Relaxed structures: MgCO3

One point defect at a time was put into MgCO3: O vacancy (site 2 of 2); Mg vacancy (site 1 of 2); C interstitial. The perfect cell has 45 atoms. Its lattice was held, and the atoms relaxed.

MgCO3 (P321), relaxed in r2SCAN:
{"group": "P321", "cell": {"a": 4.619, "c": 7.643}, "sites": [["C", "1b", 0, 0, 0.5], ["C", "2d", "1/3", "2/3", 0.8263], ["Mg", "1a", 0, 0, 0], ["Mg", "2d", "1/3", "2/3", 0.3365], ["O", "3f", 0, 0.7221, 0.5], ["O", "6g", 0.0566, 0.3874, 0.8266]]}

A neutral O vacancy (site 2 of 2) in MgCO3 (P321), 45-atom cell, relaxed in r2SCAN:
44
Lattice="0 0 7.6429 0 8.0009 0 -6.929 -4.0005 0" pbc="T T T"
Mg -2.294 4.007 0.001
Mg -6.873 3.963 0.065
O -1.022 1.328 1.197
O -5.234 -1.561 1.325
O -2.957 0.218 1.318
C -6.921 1.333 1.348
O -5.637 1.322 1.326
C -2.313 1.324 1.276
O -2.941 2.441 1.305
O -5.245 4.216 1.349
O -0.645 4.232 1.349
C -4.596 5.326 1.342
O -3.315 5.316 1.344
O -0.622 6.454 1.352
Mg -6.915 -1.333 2.555
Mg -2.31 -1.321 2.589
Mg -4.597 2.65 2.591
O -6.272 -2.895 3.792
O -3.969 -1.107 3.842
O -5.887 0.014 3.826
C -4.602 0.012 3.837
O -1.273 0.017 3.817
O -3.95 1.117 3.837
O -6.284 2.882 3.837
O -1.669 2.906 3.756
C -6.916 3.996 3.814
O -3.592 4.013 3.834
C -2.31 4.017 3.811
O -1.667 5.127 3.844
Mg -4.639 -2.653 5.084
Mg -2.218 1.403 5.077
Mg -0.01 5.307 5.101
C -0.171 2.539 6.227
O -5.798 -1.448 6.309
C -2.303 -1.271 6.329
O -2.944 -0.158 6.316
O -5.253 1.55 6.319
C -4.617 2.665 6.316
O -3.335 2.689 6.308
O -0.702 3.728 6.343
O -5.272 3.775 6.334
O -2.945 5.618 6.345
O -1.014 6.74 6.333
Mg -4.683 -0.038 7.607

A neutral O vacancy (site 2 of 2) in MgCO3 (P321), 45-atom cell, relaxed in PBEsol:
44
Lattice="0 0 7.6319 0 8.0221 0 -6.9473 -4.011 0" pbc="T T T"
Mg -2.305 4.018 0.005
Mg -6.897 3.98 0.059
O -1.024 1.338 1.192
O -5.249 -1.563 1.318
O -2.965 0.221 1.316
C -6.939 1.34 1.345
O -5.651 1.326 1.324
C -2.319 1.331 1.274
O -2.95 2.452 1.304
O -5.26 4.229 1.344
O -0.649 4.247 1.345
C -4.609 5.341 1.338
O -3.323 5.332 1.342
O -0.623 6.475 1.348
Mg -6.931 -1.333 2.55
Mg -2.315 -1.323 2.585
Mg -4.609 2.657 2.589
O -1.671 2.913 3.749
O -6.287 -2.902 3.783
O -3.977 -1.111 3.838
O -5.9 0.016 3.822
C -4.61 0.013 3.834
O -1.275 0.017 3.811
O -3.955 1.12 3.836
O -6.299 2.888 3.831
C -6.933 4.007 3.806
O -3.601 4.023 3.828
C -2.314 4.027 3.805
O -1.67 5.142 3.839
Mg -4.649 -2.664 5.073
Mg -2.208 1.408 5.082
Mg -0.01 5.322 5.093
C -0.178 2.542 6.214
O -5.825 -1.464 6.296
C -2.312 -1.278 6.321
O -2.955 -0.161 6.311
O -5.269 1.551 6.311
C -4.631 2.67 6.308
O -3.345 2.696 6.303
O -0.709 3.73 6.337
O -5.289 3.783 6.324
O -2.955 5.629 6.338
O -1.019 6.755 6.323
Mg -4.694 -0.035 7.598

A neutral Mg vacancy (site 1 of 2) in MgCO3 (P321), 45-atom cell, spin-polarized, relaxed in r2SCAN:
{"group": "P312", "cell": {"a": 8.001, "c": 7.643}, "sites": [["C", "1b", 0, 0, 0.5], ["C", "1d", "1/3", "2/3", 0.5], ["C", "1f", "2/3", "1/3", 0.5], ["C", "6l", 0.0042, 0.3344, 0.8224], ["Mg", "1a", 0, 0, 0], ["Mg", "1c", "1/3", "2/3", 0], ["Mg", "6l", 0.3347, 0.0033, 0.34], ["O", "3k", 0.0926, 0.1851, 0.5], ["O", "3k", 0.1483, 0.5741, 0.5], ["O", "3k", 0.4817, 0.2408, 0.5], ["O", "6l", 0.191, 0.4253, 0.8289], ["O", "6l", 0.2377, 0.0886, 0.8248], ["O", "6l", 0.5108, 0.0814, 0.8127]]}

A neutral Mg vacancy (site 1 of 2) in MgCO3 (P321), 45-atom cell, spin-polarized, relaxed in PBEsol:
{"group": "P312", "cell": {"a": 8.022, "c": 7.632}, "sites": [["C", "1b", 0, 0, 0.5], ["C", "1d", "1/3", "2/3", 0.5], ["C", "1f", "2/3", "1/3", 0.5], ["C", "6l", 0.0046, 0.3346, 0.8221], ["Mg", "1a", 0, 0, 0], ["Mg", "1c", "1/3", "2/3", 0], ["Mg", "6l", 0.3348, 0.0033, 0.34], ["O", "3k", 0.0926, 0.1852, 0.5], ["O", "3k", 0.1482, 0.5741, 0.5], ["O", "3k", 0.4816, 0.2408, 0.5], ["O", "6l", 0.1915, 0.4253, 0.8291], ["O", "6l", 0.237, 0.0881, 0.8247], ["O", "6l", 0.5106, 0.0816, 0.812]]}

A neutral C interstitial in MgCO3 (P321), 45-atom cell, relaxed in PBEsol:
46
Lattice="0 0 7.6319 0 8.0221 0 -6.9473 -4.011 0" pbc="T T T"
Mg -4.642 0.039 0.001
Mg -0.097 -0.031 0.023
O -3.133 4.881 0.467
O -5.565 -1.547 1.268
O -5.696 1.319 1.322
O -3.066 2.384 1.337
C -0.042 5.319 1.348
O -3.059 0.16 1.425
C -2.424 1.267 1.396
O -1.137 1.304 1.369
O -0.661 4.188 1.369
O -0.681 6.43 1.359
C -4.972 -2.652 1.461
O -5.547 4.242 1.46
C -3.494 5.463 1.506
Mg -4.704 2.659 2.578
Mg -2.284 -1.31 2.712
Mg -0.107 2.718 2.671
O -3.615 4.061 3.718
O -4.047 -1.056 3.843
C -4.686 0.046 3.841
O -5.975 0.054 3.833
O -4.043 1.167 3.843
C -2.327 4.019 3.801
O -1.625 5.086 3.804
O -6.34 -2.841 3.889
O -1.308 0.041 3.887
C -0.02 0.048 3.88
O -6.324 2.95 3.858
O -1.736 2.871 3.855
Mg -4.618 5.345 5.039
Mg -2.377 1.342 5.071
Mg -0.004 5.409 5.091
O -2.895 5.709 5.916
C -2.291 -1.261 6.208
O -3.342 2.702 6.236
C -6.855 -1.307 6.296
O -5.581 -1.345 6.285
O -5.267 1.591 6.348
C -4.633 2.713 6.316
O -5.279 3.82 6.342
O -0.525 3.836 6.273
O -0.994 6.763 6.305
O -2.922 -0.134 6.408
O -0.633 1.639 6.404
Mg -2.006 3.487 7.566
